Relaxed structures from a DFT study of Cu at the (11-23)[1-100] symmetric tilt grain boundary in hcp Ru

They can include metastable forms and reference structures, such as a clean host or a free molecule. Learned potentials proposed many of the starting structures, and made any amorphous part.

A periodic cell (CuRu155), relaxed in r2SCAN with the first 21 atoms held:
156
Lattice="7.0255 -5.8839 0 7.0255 5.8839 0 0 0 26.038" pbc="T T T"
Ru 4.684 -3.165 0
Ru 9.367 -3.165 0
Ru 7.025 2.719 0
Ru 1.209 0.243 0.578
Ru 5.892 0.243 0.578
Ru 10.576 0.243 0.578
Ru 6.915 -2.147 1.208
Ru 4.573 3.737 1.208
Ru 9.257 3.737 1.208
Ru 6.079 -4.632 1.687
Ru 3.737 1.252 1.687
Ru 8.42 1.252 1.687
Ru 7.972 -4.632 24.351
Ru 5.631 1.252 24.351
Ru 10.314 1.252 24.351
Ru 7.135 -2.147 24.83
Ru 4.794 3.737 24.83
Ru 9.478 3.737 24.83
Ru 3.475 0.243 25.46
Ru 8.159 0.243 25.46
Ru 12.842 0.243 25.46
Ru 4.514 -1.291 2.034
Ru 9.198 -1.291 2.036
Ru 6.857 4.593 2.034
Ru 8.397 -3.757 2.56
Ru 6.055 2.127 2.559
Ru 10.739 2.126 2.562
Ru 2.162 -0.331 3.082
Ru 6.845 -0.331 3.082
Ru 11.528 -0.332 3.083
Ru 6.055 -2.785 3.596
Ru 3.712 3.098 3.597
Ru 8.397 3.099 3.596
Ru 6.851 -5.278 4.082
Ru 4.51 0.608 4.08
Ru 9.194 0.609 4.081
Ru 3.716 -1.874 4.542
Ru 8.4 -1.875 4.546
Ru 6.057 4.011 4.542
Ru 2.152 1.543 5.036
Ru 6.836 1.545 5.034
Ru 11.519 1.543 5.034
Ru 1.375 -0.925 5.531
Ru 6.059 -0.926 5.53
Ru 10.744 -0.93 5.534
Ru 6.841 -3.404 6.021
Ru 4.5 2.481 6.023
Ru 9.181 2.48 6.022
Ru 3.708 0.002 6.51
Ru 8.39 -0.004 6.515
Ru 13.077 0.001 6.513
Ru 4.496 -2.481 7.001
Ru 9.182 -2.479 7.008
Ru 6.837 3.398 7.002
Ru 1.371 0.929 7.493
Ru 6.052 0.925 7.492
Ru 10.734 0.926 7.487
Ru 2.141 -1.54 7.988
Ru 6.826 -1.54 7.987
Ru 11.507 -1.54 7.992
Ru 6.043 -4.012 8.472
Ru 3.705 1.867 8.491
Ru 8.387 1.873 8.482
Ru 4.498 -0.611 8.942
Ru 9.177 -0.611 8.952
Ru 6.842 5.289 8.954
Ru 3.696 -3.096 9.417
Ru 8.377 -3.094 9.433
Ru 6.038 2.79 9.427
Ru 2.146 0.33 9.94
Ru 6.817 0.329 9.937
Ru 11.508 0.322 9.934
Ru 6.034 -2.121 10.473
Ru 10.705 -2.133 10.477
Ru 8.381 3.749 10.462
Ru 6.82 -4.625 10.959
Ru 4.485 1.302 11.003
Ru 9.193 1.294 10.99
Ru 3.708 -1.247 11.333
Ru 8.358 -1.239 11.341
Ru 6.039 4.63 11.339
Ru 4.533 -3.741 11.821
Ru 6.901 2.146 11.81
Ru 9.217 -3.74 11.85
Ru 1.198 -0.251 12.427
Ru 5.896 -0.26 12.397
Ru 10.574 -0.265 12.43
Cu 7.024 -2.786 13.019
Ru 4.708 3.152 13.042
Ru 9.331 3.153 12.993
Ru 3.473 -0.272 13.611
Ru 8.148 -0.268 13.644
Ru 12.847 -0.258 13.615
Ru 9.511 -3.75 14.219
Ru 4.83 -3.746 14.188
Ru 7.144 2.14 14.229
Ru 10.335 -1.252 14.705
Ru 5.687 -1.243 14.698
Ru 8.004 4.625 14.7
Ru 4.852 1.289 15.05
Ru 9.558 1.297 15.035
Ru 7.224 -4.631 15.081
Ru 3.341 -2.137 15.562
Ru 8.011 -2.125 15.568
Ru 5.664 3.746 15.577
Ru 2.537 0.317 16.106
Ru 7.228 0.326 16.103
Ru 11.899 0.326 16.099
Ru 5.669 -3.097 16.605
Ru 3.324 2.785 16.621
Ru 8.007 2.786 16.61
Ru 4.869 -0.614 17.087
Ru 9.547 -0.615 17.097
Ru 7.204 5.286 17.086
Ru 10.341 1.864 17.546
Ru 8.003 -4.015 17.566
Ru 5.66 1.87 17.556
Ru 2.539 -1.544 18.048
Ru 7.22 -1.544 18.052
Ru 11.905 -1.544 18.051
Ru 7.995 0.923 18.546
Ru 12.675 0.926 18.546
Ru 3.312 0.922 18.551
Ru 4.865 -2.483 19.031
Ru 9.552 -2.485 19.037
Ru 7.21 3.394 19.037
Ru 0.971 -0.002 19.526
Ru 5.658 -0.007 19.523
Ru 10.341 0 19.527
Ru 7.207 -3.407 20.018
Ru 4.867 2.477 20.016
Ru 9.548 2.477 20.016
Ru 3.305 -0.932 20.505
Ru 7.991 -0.929 20.508
Ru 12.673 -0.928 20.508
Ru 2.531 1.541 21.004
Ru 7.213 1.543 21.005
Ru 11.898 1.541 21.002
Ru 5.65 -1.876 21.493
Ru 10.334 -1.874 21.497
Ru 7.993 4.01 21.497
Ru 7.198 -5.28 21.956
Ru 4.856 0.607 21.957
Ru 9.54 0.607 21.959
Ru 7.996 -2.786 22.443
Ru 5.653 3.098 22.442
Ru 10.338 3.098 22.442
Ru 2.523 -0.333 22.956
Ru 7.206 -0.332 22.956
Ru 11.89 -0.333 22.957
Ru 5.654 -3.757 23.478
Ru 3.312 2.125 23.477
Ru 7.996 2.126 23.479
Ru 4.853 -1.292 24.004
Ru 9.537 -1.292 24.007
Ru 7.195 4.591 24.007

A periodic cell (CuRu155), relaxed in r2SCAN with the first 21 atoms held:
156
Lattice="7.0255 -5.8839 0 7.0255 5.8839 0 0 0 26.038" pbc="T T T"
Ru 4.684 -3.165 0
Ru 9.367 -3.165 0
Ru 7.025 2.719 0
Ru 1.209 0.243 0.578
Ru 5.892 0.243 0.578
Ru 10.576 0.243 0.578
Ru 6.915 -2.147 1.208
Ru 4.573 3.737 1.208
Ru 9.257 3.737 1.208
Ru 6.079 -4.632 1.687
Ru 3.737 1.252 1.687
Ru 8.42 1.252 1.687
Ru 7.972 -4.632 24.351
Ru 5.631 1.252 24.351
Ru 10.314 1.252 24.351
Ru 7.135 -2.147 24.83
Ru 4.794 3.737 24.83
Ru 9.478 3.737 24.83
Ru 3.475 0.243 25.46
Ru 8.159 0.243 25.46
Ru 12.842 0.243 25.46
Ru 4.517 -1.292 2.035
Ru 9.202 -1.294 2.038
Ru 6.859 4.59 2.035
Ru 8.401 -3.759 2.561
Ru 6.059 2.125 2.56
Ru 10.742 2.123 2.561
Ru 2.168 -0.335 3.082
Ru 6.851 -0.335 3.081
Ru 11.535 -0.336 3.082
Ru 6.062 -2.793 3.598
Ru 3.721 3.094 3.598
Ru 8.403 3.094 3.596
Ru 6.861 -5.279 4.08
Ru 4.519 0.603 4.081
Ru 9.202 0.603 4.08
Ru 3.726 -1.88 4.544
Ru 8.41 -1.88 4.544
Ru 6.068 4.006 4.543
Ru 2.164 1.536 5.036
Ru 6.848 1.536 5.036
Ru 11.53 1.54 5.034
Ru 1.387 -0.93 5.532
Ru 6.073 -0.932 5.532
Ru 10.757 -0.932 5.532
Ru 6.853 -3.41 6.02
Ru 4.513 2.466 6.026
Ru 9.198 2.473 6.023
Ru 3.722 -0.008 6.516
Ru 8.408 -0.006 6.514
Ru 13.09 -0.013 6.512
Ru 4.512 -2.487 7.002
Ru 9.197 -2.488 7.001
Ru 6.856 3.393 7.005
Ru 1.389 0.917 7.49
Ru 6.074 0.915 7.492
Ru 10.755 0.915 7.491
Ru 2.159 -1.556 7.995
Ru 6.85 -1.551 7.983
Ru 11.53 -1.553 7.987
Ru 6.066 -4.01 8.484
Ru 3.728 1.857 8.486
Ru 8.411 1.86 8.483
Ru 9.202 -0.623 8.947
Ru 6.862 5.268 8.947
Ru 4.518 -0.62 8.953
Ru 3.711 -3.107 9.429
Ru 8.4 -3.115 9.427
Ru 6.068 2.777 9.43
Ru 2.171 0.316 9.934
Ru 6.851 0.327 9.94
Ru 11.532 0.315 9.931
Ru 6.06 -2.163 10.44
Ru 10.731 -2.141 10.467
Ru 8.41 3.744 10.492
Ru 6.853 -4.605 10.986
Ru 4.533 1.299 10.951
Ru 9.193 1.268 11.009
Ru 8.413 -1.282 11.348
Ru 6.057 4.63 11.337
Ru 3.719 -1.251 11.36
Ru 9.268 -3.766 11.815
Ru 4.576 -3.747 11.799
Ru 6.92 2.14 11.813
Cu 5.904 -0.319 12.341
Ru 1.198 -0.256 12.417
Ru 10.602 -0.272 12.406
Ru 4.669 3.121 13.01
Ru 9.386 3.125 13.04
Ru 7.049 -2.759 13.068
Ru 3.444 -0.28 13.64
Ru 8.097 -0.272 13.594
Ru 12.835 -0.257 13.617
Ru 4.784 -3.73 14.213
Ru 9.462 -3.737 14.23
Ru 7.126 2.175 14.221
Ru 5.627 -1.236 14.684
Ru 10.299 -1.235 14.689
Ru 8.005 4.654 14.696
Ru 9.517 1.285 15.045
Ru 7.191 -4.595 15.056
Ru 4.835 1.3 15.061
Ru 3.304 -2.135 15.576
Ru 7.978 -2.116 15.569
Ru 5.635 3.763 15.571
Ru 2.507 0.344 16.118
Ru 7.19 0.345 16.09
Ru 11.874 0.337 16.096
Ru 5.641 -3.074 16.599
Ru 10.327 -3.083 16.607
Ru 7.987 2.797 16.613
Ru 4.849 -0.6 17.089
Ru 9.525 -0.601 17.091
Ru 7.183 5.281 17.091
Ru 7.973 -4.004 17.563
Ru 5.638 1.883 17.558
Ru 10.319 1.877 17.559
Ru 7.2 -1.537 18.048
Ru 11.882 -1.537 18.05
Ru 2.518 -1.542 18.054
Ru 3.293 0.926 18.545
Ru 7.974 0.93 18.541
Ru 12.658 0.93 18.544
Ru 4.853 -2.475 19.032
Ru 9.536 -2.473 19.038
Ru 7.192 3.411 19.036
Ru 0.958 0.007 19.526
Ru 5.641 0.007 19.527
Ru 10.325 0.007 19.525
Ru 7.192 -3.4 20.016
Ru 4.851 2.484 20.017
Ru 9.535 2.482 20.016
Ru 3.294 -0.923 20.507
Ru 7.977 -0.923 20.507
Ru 12.66 -0.922 20.508
Ru 2.519 1.546 21.002
Ru 7.202 1.546 21.001
Ru 11.886 1.547 21.002
Ru 5.641 -1.87 21.494
Ru 10.324 -1.871 21.495
Ru 7.983 4.012 21.494
Ru 7.19 -5.272 21.958
Ru 4.848 0.612 21.957
Ru 9.532 0.612 21.957
Ru 7.988 -2.783 22.441
Ru 5.647 3.102 22.44
Ru 10.33 3.101 22.441
Ru 2.517 -0.33 22.956
Ru 7.2 -0.329 22.956
Ru 11.884 -0.33 22.956
Ru 5.65 -3.755 23.478
Ru 3.308 2.129 23.479
Ru 7.992 2.129 23.478
Ru 4.85 -1.291 24.006
Ru 9.533 -1.291 24.006
Ru 7.192 4.593 24.005

A periodic cell (CuRu155), relaxed in r2SCAN with the first 21 atoms held:
156
Lattice="7.0255 -5.8839 0 7.0255 5.8839 0 0 0 26.038" pbc="T T T"
Ru 4.684 -3.165 0
Ru 9.367 -3.165 0
Ru 7.025 2.719 0
Ru 1.209 0.243 0.578
Ru 5.892 0.243 0.578
Ru 10.576 0.243 0.578
Ru 6.915 -2.147 1.208
Ru 4.573 3.737 1.208
Ru 9.257 3.737 1.208
Ru 6.079 -4.632 1.687
Ru 3.737 1.252 1.687
Ru 8.42 1.252 1.687
Ru 7.972 -4.632 24.351
Ru 5.631 1.252 24.351
Ru 10.314 1.252 24.351
Ru 7.135 -2.147 24.83
Ru 4.794 3.737 24.83
Ru 9.478 3.737 24.83
Ru 3.475 0.243 25.46
Ru 8.159 0.243 25.46
Ru 12.842 0.243 25.46
Ru 4.516 -1.292 2.036
Ru 9.198 -1.29 2.036
Ru 6.858 4.592 2.036
Ru 8.398 -3.757 2.559
Ru 6.056 2.126 2.561
Ru 10.739 2.125 2.561
Ru 2.162 -0.336 3.085
Ru 6.847 -0.332 3.082
Ru 11.529 -0.332 3.084
Ru 6.056 -2.786 3.596
Ru 3.715 3.099 3.599
Ru 8.398 3.1 3.596
Ru 6.853 -5.277 4.08
Ru 4.512 0.608 4.081
Ru 9.196 0.61 4.08
Ru 3.719 -1.871 4.543
Ru 8.401 -1.876 4.544
Ru 6.059 4.007 4.544
Ru 2.154 1.543 5.034
Ru 6.84 1.545 5.035
Ru 11.52 1.545 5.035
Ru 1.379 -0.926 5.533
Ru 6.061 -0.926 5.533
Ru 10.745 -0.933 5.539
Ru 6.842 -3.405 6.022
Ru 4.502 2.48 6.027
Ru 9.185 2.472 6.025
Ru 3.711 0.002 6.512
Ru 8.392 -0.004 6.513
Ru 13.076 -0.003 6.511
Ru 4.499 -2.479 7.003
Ru 9.184 -2.48 6.998
Ru 6.84 3.401 7.002
Ru 1.37 0.927 7.486
Ru 6.055 0.924 7.494
Ru 10.742 0.929 7.495
Ru 2.145 -1.53 7.998
Ru 6.829 -1.543 7.984
Ru 11.511 -1.543 7.993
Ru 6.051 -4.014 8.477
Ru 3.706 1.867 8.491
Ru 8.39 1.872 8.482
Ru 4.505 -0.61 8.949
Ru 9.18 -0.613 8.943
Ru 6.845 5.275 8.951
Ru 3.704 -3.1 9.428
Ru 8.384 -3.08 9.419
Ru 6.04 2.785 9.427
Ru 2.149 0.319 9.917
Ru 11.538 0.33 9.945
Ru 6.811 0.326 9.955
Ru 6.04 -2.141 10.483
Ru 10.707 -2.112 10.467
Ru 8.388 3.753 10.462
Ru 6.796 -4.629 10.965
Ru 4.49 1.292 10.996
Ru 9.193 1.29 10.986
Ru 3.703 -1.234 11.331
Ru 8.38 -1.231 11.314
Ru 6.056 4.613 11.347
Ru 4.535 -3.736 11.823
Cu 9.192 -3.744 11.771
Ru 6.909 2.141 11.815
Ru 5.883 -0.251 12.429
Ru 10.574 -0.272 12.411
Ru 1.232 -0.229 12.408
Ru 7.102 -2.742 13.047
Ru 9.338 3.16 13.004
Ru 4.732 3.148 13.082
Ru 3.48 -0.269 13.627
Ru 8.152 -0.254 13.611
Ru 12.841 -0.253 13.604
Ru 4.819 -3.731 14.218
Ru 9.541 -3.736 14.204
Ru 7.146 2.147 14.236
Ru 5.671 -1.264 14.693
Ru 10.339 -1.246 14.692
Ru 7.984 4.641 14.699
Ru 7.214 -4.597 15.041
Ru 9.553 1.29 15.047
Ru 4.879 1.273 15.058
Ru 3.324 -2.128 15.572
Ru 8.023 -2.143 15.567
Ru 5.667 3.754 15.59
Ru 2.529 0.332 16.089
Ru 7.221 0.326 16.104
Ru 11.9 0.333 16.098
Ru 5.665 -3.099 16.615
Ru 10.341 -3.103 16.595
Ru 8.008 2.788 16.611
Ru 4.867 -0.615 17.092
Ru 9.548 -0.608 17.091
Ru 7.206 5.275 17.096
Ru 7.996 -4.012 17.556
Ru 5.654 1.866 17.558
Ru 10.342 1.87 17.559
Ru 11.897 -1.553 18.048
Ru 2.535 -1.545 18.049
Ru 7.219 -1.548 18.047
Ru 3.308 0.924 18.541
Ru 7.993 0.925 18.547
Ru 12.675 0.923 18.547
Ru 4.867 -2.48 19.036
Ru 9.55 -2.482 19.032
Ru 7.207 3.403 19.035
Ru 0.972 -0.002 19.527
Ru 5.656 -0.001 19.527
Ru 10.338 0 19.527
Ru 7.206 -3.407 20.016
Ru 4.862 2.477 20.016
Ru 9.547 2.48 20.017
Ru 3.306 -0.928 20.506
Ru 7.988 -0.928 20.507
Ru 12.672 -0.929 20.506
Ru 2.529 1.542 21.001
Ru 7.213 1.541 21.001
Ru 11.896 1.54 21.002
Ru 5.649 -1.876 21.495
Ru 10.333 -1.874 21.493
Ru 7.991 4.009 21.494
Ru 7.197 -5.275 21.958
Ru 4.856 0.608 21.959
Ru 9.538 0.607 21.957
Ru 7.995 -2.786 22.441
Ru 5.653 3.098 22.441
Ru 10.337 3.098 22.441
Ru 2.522 -0.332 22.956
Ru 7.205 -0.333 22.956
Ru 11.889 -0.332 22.955
Ru 5.653 -3.757 23.478
Ru 3.312 2.126 23.478
Ru 7.995 2.127 23.478
Ru 4.852 -1.292 24.005
Ru 9.536 -1.293 24.005
Ru 7.194 4.591 24.006

A periodic cell (CuRu155), relaxed in r2SCAN with the first 21 atoms held:
156
Lattice="7.0255 -5.8839 0 7.0255 5.8839 0 0 0 26.038" pbc="T T T"
Ru 4.684 -3.165 0
Ru 9.367 -3.165 0
Ru 7.025 2.719 0
Ru 1.209 0.243 0.578
Ru 5.892 0.243 0.578
Ru 10.576 0.243 0.578
Ru 6.915 -2.147 1.208
Ru 4.573 3.737 1.208
Ru 9.257 3.737 1.208
Ru 6.079 -4.632 1.687
Ru 3.737 1.252 1.687
Ru 8.42 1.252 1.687
Ru 7.972 -4.632 24.351
Ru 5.631 1.252 24.351
Ru 10.314 1.252 24.351
Ru 7.135 -2.147 24.83
Ru 4.794 3.737 24.83
Ru 9.478 3.737 24.83
Ru 3.475 0.243 25.46
Ru 8.159 0.243 25.46
Ru 12.842 0.243 25.46
Ru 4.518 -1.293 2.037
Ru 9.201 -1.292 2.034
Ru 6.859 4.59 2.035
Ru 8.4 -3.763 2.565
Ru 6.058 2.125 2.561
Ru 10.741 2.125 2.56
Ru 2.169 -0.332 3.079
Ru 6.85 -0.334 3.083
Ru 11.534 -0.334 3.08
Ru 6.061 -2.789 3.598
Ru 3.72 3.095 3.597
Ru 8.404 3.099 3.596
Ru 6.86 -5.277 4.079
Ru 4.518 0.604 4.081
Ru 9.201 0.605 4.08
Ru 3.723 -1.876 4.543
Ru 8.408 -1.878 4.544
Ru 6.069 4.008 4.543
Ru 2.16 1.542 5.036
Ru 6.848 1.534 5.039
Ru 11.53 1.537 5.035
Ru 1.387 -0.938 5.533
Ru 6.069 -0.931 5.536
Ru 10.755 -0.932 5.532
Ru 6.852 -3.41 6.023
Ru 4.514 2.472 6.021
Ru 9.196 2.472 6.025
Ru 3.722 -0.007 6.51
Ru 8.407 -0.007 6.511
Ru 13.088 -0.006 6.508
Ru 4.511 -2.493 7.008
Ru 9.197 -2.485 7
Ru 6.852 3.398 7.01
Ru 1.387 0.929 7.499
Ru 6.071 0.919 7.494
Ru 10.753 0.917 7.489
Ru 2.163 -1.55 7.986
Ru 6.846 -1.552 7.988
Ru 11.526 -1.551 7.984
Ru 6.066 -4.022 8.483
Ru 3.719 1.865 8.485
Ru 8.411 1.858 8.488
Ru 4.519 -0.617 8.942
Ru 9.193 -0.599 8.944
Ru 6.857 5.26 8.947
Ru 3.736 -3.105 9.438
Ru 8.401 -3.109 9.418
Ru 6.034 2.786 9.442
Ru 2.163 0.319 9.936
Ru 6.852 0.338 9.924
Ru 11.53 0.304 9.939
Ru 10.76 -2.16 10.461
Ru 6.056 -2.142 10.456
Ru 8.396 3.749 10.46
Ru 9.197 1.295 10.949
Ru 6.858 -4.603 10.982
Ru 4.511 1.261 11.002
Ru 3.729 -1.268 11.33
Cu 8.38 -1.297 11.307
Ru 6.088 4.618 11.339
Ru 4.578 -3.771 11.825
Ru 9.244 -3.755 11.805
Ru 6.928 2.117 11.815
Ru 1.208 -0.256 12.438
Ru 5.89 -0.284 12.428
Ru 10.517 -0.301 12.392
Ru 7.035 -2.765 13.029
Ru 4.693 3.144 13.024
Ru 9.368 3.154 13.021
Ru 8.101 -0.261 13.616
Ru 3.489 -0.23 13.588
Ru 12.788 -0.226 13.588
Ru 4.793 -3.711 14.239
Ru 9.464 -3.73 14.22
Ru 7.129 2.164 14.227
Ru 5.641 -1.244 14.702
Ru 10.319 -1.243 14.684
Ru 7.961 4.641 14.697
Ru 9.527 1.295 15.035
Ru 7.181 -4.596 15.056
Ru 4.847 1.305 15.062
Ru 3.297 -2.121 15.578
Ru 7.987 -2.129 15.571
Ru 5.644 3.765 15.575
Ru 2.509 0.338 16.091
Ru 7.207 0.332 16.085
Ru 11.873 0.34 16.096
Ru 5.646 -3.089 16.62
Ru 10.326 -3.091 16.612
Ru 7.987 2.795 16.612
Ru 4.848 -0.602 17.091
Ru 9.53 -0.607 17.089
Ru 7.185 5.281 17.094
Ru 7.98 -4.006 17.56
Ru 5.641 1.878 17.558
Ru 10.32 1.878 17.551
Ru 2.517 -1.536 18.052
Ru 7.201 -1.536 18.051
Ru 11.885 -1.537 18.051
Ru 3.292 0.932 18.544
Ru 7.977 0.931 18.546
Ru 12.659 0.931 18.547
Ru 4.85 -2.475 19.037
Ru 9.535 -2.475 19.036
Ru 7.194 3.407 19.037
Ru 0.957 0.006 19.527
Ru 5.642 0.005 19.526
Ru 10.326 0.004 19.524
Ru 7.194 -3.401 20.017
Ru 4.852 2.482 20.016
Ru 9.536 2.483 20.016
Ru 3.293 -0.924 20.506
Ru 7.978 -0.923 20.506
Ru 12.661 -0.924 20.508
Ru 2.52 1.546 21.003
Ru 7.204 1.546 21.003
Ru 11.887 1.546 21.003
Ru 5.641 -1.87 21.496
Ru 10.325 -1.87 21.496
Ru 7.983 4.013 21.496
Ru 7.19 -5.274 21.957
Ru 4.848 0.61 21.957
Ru 9.533 0.611 21.957
Ru 7.988 -2.783 22.441
Ru 5.646 3.1 22.441
Ru 10.331 3.101 22.442
Ru 2.517 -0.33 22.956
Ru 7.201 -0.33 22.956
Ru 11.885 -0.33 22.957
Ru 5.65 -3.755 23.478
Ru 3.309 2.128 23.479
Ru 7.993 2.128 23.478
Ru 4.851 -1.291 24.006
Ru 9.534 -1.292 24.006
Ru 7.193 4.592 24.006

A periodic cell (CuRu155), relaxed in r2SCAN with the first 21 atoms held:
156
Lattice="7.0255 -5.8839 0 7.0255 5.8839 0 0 0 26.038" pbc="T T T"
Ru 4.684 -3.165 0
Ru 9.367 -3.165 0
Ru 7.025 2.719 0
Ru 1.209 0.243 0.578
Ru 5.892 0.243 0.578
Ru 10.576 0.243 0.578
Ru 6.915 -2.147 1.208
Ru 4.573 3.737 1.208
Ru 9.257 3.737 1.208
Ru 6.079 -4.632 1.687
Ru 3.737 1.252 1.687
Ru 8.42 1.252 1.687
Ru 7.972 -4.632 24.351
Ru 5.631 1.252 24.351
Ru 10.314 1.252 24.351
Ru 7.135 -2.147 24.83
Ru 4.794 3.737 24.83
Ru 9.478 3.737 24.83
Ru 3.475 0.243 25.46
Ru 8.159 0.243 25.46
Ru 12.842 0.243 25.46
Ru 4.518 -1.294 2.036
Ru 9.2 -1.291 2.036
Ru 6.859 4.59 2.034
Ru 8.401 -3.76 2.558
Ru 6.058 2.123 2.56
Ru 10.743 2.126 2.557
Ru 2.168 -0.335 3.082
Ru 6.853 -0.332 3.081
Ru 11.533 -0.332 3.08
Ru 6.06 -2.788 3.596
Ru 3.721 3.088 3.601
Ru 8.405 3.098 3.595
Ru 6.859 -5.282 4.079
Ru 4.519 0.601 4.082
Ru 9.202 0.596 4.081
Ru 3.725 -1.88 4.543
Ru 8.408 -1.88 4.545
Ru 6.066 4.002 4.54
Ru 2.161 1.537 5.032
Ru 6.846 1.538 5.034
Ru 11.527 1.538 5.031
Ru 1.385 -0.931 5.531
Ru 6.071 -0.939 5.535
Ru 10.754 -0.933 5.534
Ru 6.852 -3.412 6.016
Ru 4.515 2.47 6.021
Ru 9.194 2.485 6.03
Ru 3.719 -0.011 6.513
Ru 8.406 -0.008 6.511
Ru 13.086 -0.01 6.506
Ru 4.514 -2.494 7.001
Ru 9.194 -2.499 7.006
Ru 6.854 3.394 7
Ru 1.385 0.938 7.475
Ru 6.069 0.914 7.489
Ru 10.751 0.908 7.494
Ru 2.161 -1.555 7.983
Ru 6.829 -1.55 7.993
Ru 11.544 -1.548 7.993
Ru 6.067 -4.032 8.483
Ru 3.718 1.876 8.464
Ru 8.409 1.855 8.482
Ru 4.517 -0.627 8.939
Ru 9.199 -0.629 8.95
Ru 6.851 5.257 8.94
Ru 8.399 -3.105 9.409
Ru 6.058 2.764 9.422
Ru 10.74 2.769 9.418
Cu 2.173 0.294 9.903
Ru 6.857 0.312 9.936
Ru 11.525 0.318 9.936
Ru 6.069 -2.142 10.459
Ru 10.735 -2.15 10.465
Ru 8.399 3.739 10.493
Ru 6.854 -4.63 10.991
Ru 4.526 1.268 10.991
Ru 9.186 1.271 10.998
Ru 3.721 -1.299 11.323
Ru 8.422 -1.285 11.343
Ru 6.052 4.62 11.328
Ru 9.267 -3.825 11.793
Ru 4.6 -3.739 11.812
Ru 6.889 2.127 11.804
Ru 1.23 -0.297 12.396
Ru 5.885 -0.278 12.426
Ru 10.589 -0.253 12.423
Ru 7.04 -2.74 13.035
Ru 4.702 3.16 13.041
Ru 9.375 3.156 13.032
Ru 3.47 -0.229 13.585
Ru 8.158 -0.239 13.586
Ru 12.844 -0.237 13.597
Ru 4.787 -3.73 14.227
Ru 9.472 -3.706 14.204
Ru 7.131 2.157 14.217
Ru 5.625 -1.245 14.697
Ru 10.317 -1.239 14.7
Ru 7.969 4.646 14.691
Ru 7.186 -4.575 15.063
Ru 4.847 1.304 15.051
Ru 9.531 1.298 15.05
Ru 3.305 -2.118 15.578
Ru 7.991 -2.117 15.574
Ru 5.654 3.763 15.58
Ru 2.514 0.347 16.087
Ru 7.197 0.34 16.092
Ru 11.885 0.34 16.1
Ru 5.644 -3.087 16.613
Ru 10.327 -3.086 16.611
Ru 7.989 2.798 16.609
Ru 4.847 -0.601 17.094
Ru 9.53 -0.602 17.096
Ru 7.193 5.282 17.095
Ru 7.984 -4.004 17.559
Ru 5.64 1.881 17.558
Ru 10.324 1.881 17.557
Ru 2.519 -1.535 18.048
Ru 7.202 -1.535 18.052
Ru 11.887 -1.537 18.051
Ru 3.294 0.933 18.543
Ru 7.977 0.931 18.545
Ru 12.662 0.932 18.546
Ru 4.853 -2.474 19.037
Ru 9.537 -2.473 19.037
Ru 7.196 3.41 19.036
Ru 0.96 0.006 19.527
Ru 5.644 0.006 19.527
Ru 10.328 0.007 19.528
Ru 7.195 -3.4 20.017
Ru 4.853 2.483 20.016
Ru 9.537 2.483 20.015
Ru 3.295 -0.923 20.506
Ru 7.979 -0.922 20.506
Ru 12.663 -0.922 20.507
Ru 2.521 1.547 21.002
Ru 7.204 1.547 21.003
Ru 11.889 1.548 21.003
Ru 5.642 -1.869 21.497
Ru 10.326 -1.869 21.496
Ru 7.984 4.014 21.496
Ru 7.191 -5.272 21.958
Ru 4.849 0.612 21.958
Ru 9.532 0.612 21.958
Ru 7.99 -2.783 22.442
Ru 5.648 3.101 22.441
Ru 10.331 3.101 22.441
Ru 2.518 -0.33 22.956
Ru 7.202 -0.33 22.956
Ru 11.885 -0.33 22.956
Ru 5.651 -3.755 23.478
Ru 3.309 2.128 23.478
Ru 7.993 2.129 23.478
Ru 4.851 -1.291 24.007
Ru 9.534 -1.291 24.006
Ru 7.192 4.593 24.007
